Relaxed surfaces of HoNi2Be2Co (Cmmm)

Miller indices refer to the conventional cell with roughly a = 4.9 Å, b = 8.4 Å, c = 3.4 Å. A slab's termination, or an adsorbate's site, needn't be the most stable one. Unless it was free, the lattice is the bulk crystal's, which may come from another functional.

A (201) slab (24 Be, 12 Co, 12 Ho and 24 Ni atoms), relaxed in r2SCAN:
72
Lattice="8.2955 0 0 0 8.7435 0 0 0 27.2408" pbc="T T F"
Co 1.307 4.372 7.86
Be 3.986 1.217 8.558
Be 8.114 2.958 8.575
Be 8.114 5.786 8.575
Be 3.986 7.527 8.558
Ho 0.229 0 8.741
Ni 1.948 2.246 8.798
Ho 4.279 4.372 8.759
Ni 1.948 6.498 8.798
Ni 6.004 2.117 8.877
Ni 6.004 6.627 8.877
Co 2.717 0 9.721
Co 6.896 4.372 9.691
Ni 3.648 2.179 10.53
Ni 3.648 6.564 10.53
Ho 5.566 0 10.607
Ni 7.765 2.155 10.565
Ho 1.394 4.372 10.57
Ni 7.765 6.588 10.565
Be 1.563 1.488 10.806
Be 5.702 2.898 10.823
Be 5.702 5.846 10.823
Be 1.563 7.256 10.806
Co 0.139 0 11.606
Co 4.278 4.372 11.601
Be 7 1.46 12.506
Be 2.859 2.895 12.464
Be 2.859 5.849 12.464
Be 7 7.283 12.506
Ho 3.005 0 12.732
Ni 0.777 2.188 12.693
Ni 4.926 2.179 12.71
Ho 7.149 4.372 12.733
Ni 0.777 6.555 12.693
Ni 4.926 6.565 12.71
Co 5.734 0 13.64
Co 1.606 4.372 13.601
Ho 0.191 0 14.508
Ni 2.415 2.193 14.531
Ni 6.564 2.183 14.547
Ho 4.336 4.372 14.509
Ni 2.415 6.55 14.531
Ni 6.564 6.56 14.547
Be 0.34 2.912 14.734
Be 0.34 5.832 14.734
Be 4.481 1.477 14.777
Be 4.481 7.266 14.777
Co 3.062 0 15.64
Co 7.202 4.372 15.635
Be 1.639 1.474 16.418
Be 5.778 2.884 16.435
Be 5.778 5.86 16.435
Be 1.639 7.27 16.418
Ho 1.775 4.372 16.634
Ho 5.947 0 16.671
Ni 3.693 2.192 16.71
Ni 7.871 2.217 16.676
Ni 7.871 6.527 16.676
Ni 3.693 6.551 16.71
Co 0.445 0 17.55
Co 4.623 4.372 17.52
Ni 5.393 2.126 18.443
Ni 1.336 2.255 18.364
Ni 1.336 6.488 18.364
Ni 5.393 6.617 18.443
Ho 3.062 0 18.482
Ho 7.111 4.372 18.5
Be 7.522 1.414 18.665
Be 3.355 3.155 18.683
Be 3.355 5.589 18.683
Be 7.522 7.33 18.665
Co 6.034 0 19.381

A (010) slab (8 Be, 4 Co, 4 Ho and 8 Ni atoms, net moment 0.2 μB), relaxed in r2SCAN with the first 12 atoms held:
24
Lattice="3.3337 0 0 0 4.9356 0 0 0 31.3744" pbc="T T F"
Be 0 0 12.042
Ni 1.667 1.234 12.775
Ni 1.667 3.702 12.775
Be 0 2.468 13.508
Ho 0 0 14.961
Co 1.667 2.468 14.961
Be 0 2.468 16.414
Ni 1.667 1.234 17.147
Ni 1.667 3.702 17.147
Be 0 0 17.88
Co 1.667 0 19.333
Ho 0 2.468 19.333
Be 0 2.468 7.791
Ni 1.667 1.292 8.544
Ni 1.667 3.644 8.544
Be 0 0 8.966
Co 1.667 0 10.576
Ho 0 2.468 10.61
Be 0 0 20.766
Ni 1.667 1.22 21.528
Ni 1.667 3.715 21.528
Be 0 2.468 22.231
Ho 0 0 23.609
Co 1.667 2.468 23.669

A (001) slab (16 Be, 8 Co, 8 Ho and 16 Ni atoms), relaxed in r2SCAN with the first 24 atoms held:
48
Lattice="4.9356 0 0 0 8.7435 0 0 0 27.008" pbc="T T F"
Co 2.468 0 11.004
Ni 1.234 2.186 11.004
Ni 3.702 2.186 11.004
Co 0 4.372 11.004
Ni 1.234 6.558 11.004
Ni 3.702 6.558 11.004
Ho 0 0 12.671
Be 2.468 1.453 12.671
Be 0 2.919 12.671
Ho 2.468 4.372 12.671
Be 0 5.824 12.671
Be 2.468 7.291 12.671
Co 2.468 0 14.337
Ni 1.234 2.186 14.337
Ni 3.702 2.186 14.337
Co 0 4.372 14.337
Ni 1.234 6.558 14.337
Ni 3.702 6.558 14.337
Ho 0 0 16.004
Be 2.468 1.453 16.004
Be 0 2.919 16.004
Ho 2.468 4.372 16.004
Be 0 5.824 16.004
Be 2.468 7.291 16.004
Co 2.468 0 7.738
Ni 1.234 2.186 7.676
Ni 3.702 2.186 7.676
Co 0 4.372 7.738
Ni 1.234 6.558 7.676
Ni 3.702 6.558 7.676
Ho 0 0 9.149
Ho 2.468 4.372 9.149
Be 2.468 1.513 9.31
Be 0 2.859 9.31
Be 0 5.885 9.31
Be 2.468 7.231 9.31
Co 2.468 0 17.698
Ni 1.234 2.186 17.69
Ni 3.702 2.186 17.69
Co 0 4.372 17.698
Ni 1.234 6.558 17.69
Ni 3.702 6.558 17.69
Ho 0 0 19.221
Ho 2.468 4.372 19.221
Be 2.468 1.45 19.275
Be 0 2.921 19.275
Be 0 5.822 19.275
Be 2.468 7.293 19.275

A (131) slab (24 Be, 12 Co, 12 Ho and 24 Ni atoms, net moment 0.1 μB), relaxed in r2SCAN:
72
Lattice="5.956 0 0 -0.3581 12.0472 0 0 0 27.37" pbc="T T F"
Ni 2.084 8.593 7.904
Be 1.955 0.57 8.581
Be 0.185 2.242 8.645
Be 1.87 6.572 8.583
Be 0.048 8.301 8.574
Ho 4.046 10.593 8.704
Ho 4.223 4.548 8.799
Ni 3.92 7.435 8.815
Co 0.922 10.384 8.781
Ni 3.99 1.362 8.881
Co 1.13 4.284 8.86
Ni 0.193 0.435 9.726
Ni 0.063 6.455 9.734
Ni 2.225 5.588 10.55
Co 5.246 2.6 10.61
Ho 2.043 8.56 10.635
Co 5.072 8.624 10.586
Ni 2.028 11.656 10.553
Ho 2.223 2.503 10.694
Be 4.292 0.601 10.83
Be 0.287 4.555 10.826
Be 4.119 6.624 10.798
Be 0.093 10.593 10.81
Ni 4.018 10.651 11.636
Ni 4.215 4.628 11.657
Be 4.243 2.631 12.604
Be 2.197 4.638 12.58
Be 4.058 8.649 12.577
Be 1.999 10.672 12.552
Co 3.13 6.64 12.726
Ho 0.221 6.694 12.733
Ni 0.049 9.627 12.732
Co 3.301 0.617 12.754
Ho 0.394 0.676 12.752
Ni 0.236 3.612 12.76
Ni 2.315 2.703 13.703
Ni 2.134 8.733 13.667
Ni 4.399 1.808 14.638
Ho 4.227 4.741 14.637
Co 1.318 4.796 14.643
Ni 4.212 7.824 14.61
Co 1.148 10.818 14.616
Ho 4.054 10.759 14.618
Be 2.449 0.763 14.818
Be 0.39 2.787 14.793
Be 2.251 6.797 14.79
Be 0.205 8.804 14.766
Ni 0.43 0.785 15.734
Ni 0.234 6.808 15.713
Be 4.161 6.881 16.544
Be 0.156 10.835 16.54
Be 4.355 0.842 16.56
Be 0.329 4.812 16.572
Ho 2.405 2.875 16.735
Ho 2.225 8.932 16.676
Co 5.332 2.811 16.784
Ni 2.223 5.848 16.82
Co 5.158 8.836 16.76
Ni 2.062 11.827 16.817
Ni 4.385 4.981 17.636
Ni 4.255 11.001 17.644
Co 3.318 7.151 18.51
Ni 0.458 10.073 18.489
Co 3.526 1.051 18.589
Ni 0.528 4 18.555
Ho 0.225 6.888 18.571
Ho 0.402 0.842 18.666
Be 4.263 9.194 18.725
Be 4.4 3.135 18.796
Be 2.578 4.864 18.787
Be 2.493 10.865 18.789
Ni 2.364 2.842 19.466

A (221) slab (24 Be, 12 Co, 12 Ho and 24 Ni atoms), relaxed in r2SCAN:
72
Lattice="8.2955 0 0 -2.9365 9.6013 0 0 0 26.1776" pbc="T T F"
Ho 1.757 3.232 7.879
Be 5.369 4.506 8.186
Be 4.181 9.353 8.328
Ni 0.777 0.487 8.649
Co 2.828 7.557 8.567
Ni 5.091 0.481 8.664
Co 4.179 2.671 8.745
Ni -0.839 4.997 8.751
Ni 3.386 5.217 8.757
Be 1.268 5.977 8.811
Be 2.974 0.839 8.935
Ho 7.061 2.393 9.436
Ho 5.844 7.177 9.464
Be 1.223 8.485 9.811
Co 1.631 1.97 10.334
Be 3.049 3.682 10.295
Ni 0.959 4.383 10.297
Ni 5.121 4.406 10.309
Ni 3.474 9.069 10.385
Co 0.1 6.702 10.462
Ni -0.719 9.14 10.482
Be 0.144 0.246 10.63
Be -1.119 4.915 10.841
Ho 2.913 6.386 11.236
Ho 4.452 1.458 11.331
Be 0.183 2.915 11.757
Be -1.161 7.611 12.024
Ni 0.932 8.32 12.107
Ni 5.073 8.329 12.132
Co 7.186 1.113 12.179
Ni 6.401 3.475 12.245
Co 5.747 5.927 12.173
Ni 2.238 3.506 12.271
Be 4.334 4.214 12.354
Be 3.015 8.926 12.577
Ho 1.664 0.75 13.009
Ho 0.318 5.457 13.169
Be 4.326 6.882 13.601
Be 5.944 1.993 13.823
Ni -0.256 2.701 13.907
Ni 3.877 2.732 13.933
Co 4.53 0.281 14.004
Co 3.092 5.094 13.998
Ni 2.268 7.48 14.046
Ni -1.887 7.488 14.071
Be 0.206 8.197 14.154
Be 1.799 3.292 14.421
Ho 5.825 4.749 14.846
Ho 4.428 9.422 14.942
Be 3.101 1.292 15.336
Be 1.838 5.961 15.547
Ni -0.235 6.668 15.696
Co -1.054 9.106 15.716
Co 0.351 4.237 15.844
Ni 3.867 6.739 15.793
Ni 1.023 1.824 15.881
Ni 5.156 1.801 15.869
Be 7.229 2.525 15.883
Be -2.177 7.323 16.366
Ho 3.217 3.814 16.742
Ho 1.497 8.631 16.714
Be -0.991 5.368 17.243
Be 0.714 0.23 17.367
Ni 6.891 0.99 17.421
Ni 2.822 1.21 17.426
Co 6.1 3.536 17.433
Ni 1.206 5.72 17.528
Ni 5.187 5.726 17.513
Co 4.513 8.252 17.611
Be 3.16 6.456 17.85
Be 4.909 1.701 17.992
Ho 0.225 2.975 18.299

A (111) slab (16 Be, 8 Co, 8 Ho and 16 Ni atoms), relaxed in r2SCAN with the first 16 atoms held:
48
Lattice="5.956 0 0 1.866 9.1696 0 0 0 24.9974" pbc="T T F"
Be 4.09 1.951 11.184
Be 2.045 6.536 11.184
Ni 2.135 1.044 11.621
Ni 6.045 5.629 11.621
Be 0.179 0.137 12.059
Be 4.09 4.721 12.059
Ni 4.18 0.628 12.938
Co 3.157 2.92 12.938
Ho 6.135 2.92 12.938
Ni 2.135 5.213 12.938
Ho 4.09 7.505 12.938
Co 7.068 7.505 12.938
Be 2.224 1.119 13.818
Be 6.135 5.704 13.818
Ni 0.269 0.212 14.256
Ni 4.18 4.796 14.256
Ho 0.098 0.018 7.737
Ho 4.009 4.603 7.737
Co 3.005 0.004 7.825
Ni 2.013 2.36 7.786
Co 0.96 4.589 7.825
Ni 5.924 6.945 7.786
Be 6.014 2.745 8.563
Be 3.969 7.33 8.563
Ni 4.041 1.875 8.935
Ni 1.996 6.46 8.935
Be 2.054 1.024 9.469
Be 5.965 5.609 9.469
Ni 6.037 1.448 10.305
Ho 2.049 3.762 10.314
Co 5.027 3.76 10.266
Ni 3.992 6.033 10.305
Co 2.982 8.344 10.266
Ho 5.96 8.347 10.314
Be 2.222 3.905 14.61
Be 6.133 8.49 14.61
Co 1.296 2.12 15.475
Ni 6.229 4.353 15.538
Co 5.207 6.705 15.475
Ni 4.184 8.937 15.538
Ho 4.191 2.077 15.643
Ho 2.146 6.661 15.643
Be 0.549 0.452 16.576
Ni 2.473 4.037 16.649
Be 4.46 5.037 16.576
Ni 6.384 8.622 16.649
Be 6.535 3.021 17.153
Be 4.49 7.606 17.153

A (021) slab (32 Be, 16 Co, 16 Ho and 32 Ni atoms), relaxed in r2SCAN:
96
Lattice="9.8712 0 0 0 10.9956 0 0 0 25.9436" pbc="T T F"
Co 7.402 1.043 7.858
Co 4.936 6.541 7.857
Be 4.92 4.303 8.13
Be 7.418 9.801 8.129
Be 0.016 4.254 8.288
Be 2.453 9.757 8.291
Ho 4.969 0.093 8.957
Ho 9.835 0.149 8.995
Ni 6.191 2.815 9.018
Ni 8.591 2.804 9.048
Ho 2.503 5.646 8.995
Ho 7.371 5.591 8.956
Ni 3.748 8.301 9.047
Ni 6.147 8.312 9.018
Ni 3.657 2.837 9.124
Ni 8.682 8.336 9.124
Ni 1.3 2.817 9.152
Ni 1.168 8.317 9.151
Be 2.488 1.088 9.78
Be 9.851 6.589 9.782
Be 4.959 6.697 9.95
Be 7.379 1.2 9.95
Co 4.943 4.514 10.304
Co 9.869 4.501 10.334
Co 2.471 9.998 10.336
Co 7.396 10.012 10.304
Be 4.973 2.314 10.758
Be 9.834 2.33 10.798
Be 2.504 7.827 10.797
Be 7.367 7.812 10.758
Ni 1.232 0.735 11.6
Ni 3.712 0.733 11.601
Ni 6.158 0.711 11.648
Ni 8.638 0.715 11.647
Ho 2.472 3.468 11.648
Ni 1.236 6.233 11.601
Ni 3.7 6.213 11.647
Ni 6.181 6.209 11.648
Ni 8.627 6.23 11.601
Ho 9.868 8.966 11.649
Ho 7.403 3.509 11.654
Ho 4.936 9.007 11.654
Be 4.947 4.63 12.548
Be 9.857 4.649 12.53
Be 2.482 10.147 12.531
Be 7.392 10.128 12.548
Co 0.002 2.474 12.981
Co 4.938 2.458 12.962
Co 2.466 7.972 12.981
Co 7.402 7.955 12.962
Be 0.011 0.301 13.396
Be 4.922 0.282 13.413
Be 2.457 5.799 13.396
Be 7.417 5.779 13.412
Ho 2.467 1.422 14.289
Ho 7.407 1.463 14.295
Ni 1.222 4.221 14.295
Ni 3.703 4.216 14.296
Ni 6.167 4.196 14.344
Ni 8.647 4.198 14.343
Ho 0 6.92 14.289
Ho 4.932 6.96 14.295
Ni 1.246 9.718 14.296
Ni 3.692 9.696 14.343
Ni 6.172 9.694 14.343
Ni 8.636 9.714 14.296
Be 4.898 2.602 15.146
Be 7.44 8.1 15.146
Be 0.038 2.617 15.185
Be 2.431 8.115 15.185
Co 0.007 0.417 15.64
Co 4.933 0.43 15.61
Co 2.461 5.915 15.64
Co 7.407 5.929 15.608
Be 2.443 3.731 15.993
Be 0.024 9.229 15.994
Be 7.424 3.843 16.164
Be 4.915 9.338 16.162
Ni 6.236 2.114 16.792
Ni 8.592 2.094 16.819
Ni 3.747 7.591 16.82
Ni 6.103 7.61 16.793
Ni 1.256 2.117 16.926
Ni 3.655 2.128 16.895
Ho 4.899 4.783 16.949
Ni 1.212 7.615 16.925
Ni 8.683 7.626 16.896
Ho 7.438 10.281 16.949
Ho 0.033 4.838 16.987
Ho 2.435 10.336 16.987
Be 4.951 0.677 17.656
Be 7.389 6.17 17.652
Be 9.855 0.628 17.814
Be 2.482 6.126 17.814
Co 2.467 3.888 18.086
Co 0 9.386 18.086

A (041) slab (24 Be, 12 Co, 12 Ho and 24 Ni atoms), relaxed in r2SCAN:
72
Lattice="4.9356 0 0 0 15.9458 0 0 0 26.3078" pbc="T T F"
Ho 2.468 2.588 7.857
Be 2.468 6.62 8.223
Be 0 14.866 8.228
Co 0 0.996 8.696
Ni 1.195 4.95 8.737
Ni 3.741 4.95 8.737
Co 2.468 8.796 8.722
Ni 1.261 13.105 8.679
Ni 3.675 13.105 8.679
Be 0 3.171 8.943
Be 2.468 11.285 8.922
Ho 0 7.635 9.457
Ho 2.468 15.611 9.544
Be 0 11.918 9.953
Be 2.468 4.016 10.233
Ni 1.252 10.176 10.345
Ni 3.683 10.176 10.345
Co 2.468 6.23 10.368
Co 0 14.207 10.397
Ni 1.247 2.219 10.452
Ni 3.689 2.219 10.452
Be 0 0.425 10.77
Be 2.468 8.387 10.776
Ho 2.468 12.798 11.291
Ho 0 4.795 11.378
Be 0 9.173 11.856
Be 2.468 1.201 11.987
Ni 1.222 7.367 12.217
Ni 3.713 7.367 12.217
Co 0 11.378 12.166
Co 2.468 3.372 12.324
Ni 1.233 15.364 12.278
Ni 3.702 15.364 12.278
Be 2.468 5.584 12.513
Be 0 13.573 12.532
Ho 2.468 9.992 13.11
Ho 0 1.994 13.198
Be 0 6.402 13.795
Be 2.468 14.358 13.776
Co 0 8.614 13.984
Ni 1.235 12.568 14.029
Ni 3.701 12.568 14.029
Co 2.468 0.607 14.142
Ni 1.245 4.618 14.091
Ni 3.69 4.618 14.091
Be 0 10.785 14.321
Be 2.468 2.813 14.452
Ho 2.468 7.191 14.93
Ho 0 15.134 15.017
Be 0 3.599 15.532
Be 2.468 11.56 15.538
Co 0 5.755 15.94
Ni 1.221 9.766 15.856
Ni 3.715 9.766 15.856
Co 2.468 13.725 15.911
Ni 1.215 1.81 15.963
Ni 3.72 1.81 15.963
Be 0 7.969 16.075
Be 2.468 0.068 16.355
Ho 0 12.32 16.764
Ho 2.468 4.351 16.851
Be 0 0.701 17.385
Be 2.468 8.814 17.365
Co 0 3.191 17.586
Ni 1.273 7.036 17.571
Ni 3.663 7.036 17.571
Co 2.468 10.99 17.612
Ni 1.207 14.827 17.629
Ni 3.728 14.827 17.629
Be 0 5.366 18.085
Be 2.468 13.066 18.08
Ho 0 9.398 18.451

A (130) slab (20 Be, 10 Co, 10 Ho and 20 Ni atoms), relaxed in r2SCAN with the first 24 atoms held:
60
Lattice="3.3337 0 0 0 17.1956 0 0 0 26.6372" pbc="T T F"
Be 0 1.386 11.43
Ho 0 4.25 11.434
Be 0 7.113 11.438
Ni 1.667 8.549 11.434
Be 0 9.984 11.43
Ho 0 12.848 11.434
Be 0 15.711 11.438
Ni 1.667 17.147 11.434
Ni 1.667 2.076 12.689
Co 1.667 6.375 12.689
Ni 1.667 10.674 12.689
Co 1.667 14.973 12.689
Be 0 2.766 13.948
Ni 1.667 4.201 13.944
Be 0 5.636 13.94
Ho 0 8.5 13.944
Be 0 11.363 13.948
Ni 1.667 12.799 13.944
Be 0 14.234 13.94
Ho 0 17.098 13.944
Co 1.667 2.027 15.199
Ni 1.667 6.326 15.199
Co 1.667 10.625 15.199
Ni 1.667 14.924 15.199
Ni 1.667 2.05 7.824
Co 1.667 6.534 7.794
Ni 1.667 10.648 7.824
Co 1.667 15.132 7.794
Be 0 2.903 8.901
Be 0 5.655 8.904
Be 0 11.5 8.901
Be 0 14.253 8.904
Ho 0 0.022 8.967
Ni 1.667 4.275 8.982
Ho 0 8.62 8.967
Ni 1.667 12.873 8.982
Co 1.667 2.111 10.172
Ni 1.667 6.449 10.153
Co 1.667 10.709 10.172
Ni 1.667 15.047 10.153
Be 0 1.303 16.432
Ho 0 4.157 16.4
Be 0 7.005 16.424
Be 0 9.901 16.432
Ho 0 12.755 16.4
Be 0 15.603 16.424
Ni 1.667 8.456 16.453
Ni 1.667 17.054 16.453
Ni 1.667 1.93 17.792
Co 1.667 6.349 17.798
Ni 1.667 10.528 17.792
Co 1.667 14.947 17.798
Ni 1.667 4.128 18.726
Ho 0 8.395 18.741
Ni 1.667 12.726 18.726
Ho 0 16.993 18.741
Be 0 2.782 18.876
Be 0 5.47 18.911
Be 0 11.38 18.876
Be 0 14.068 18.911
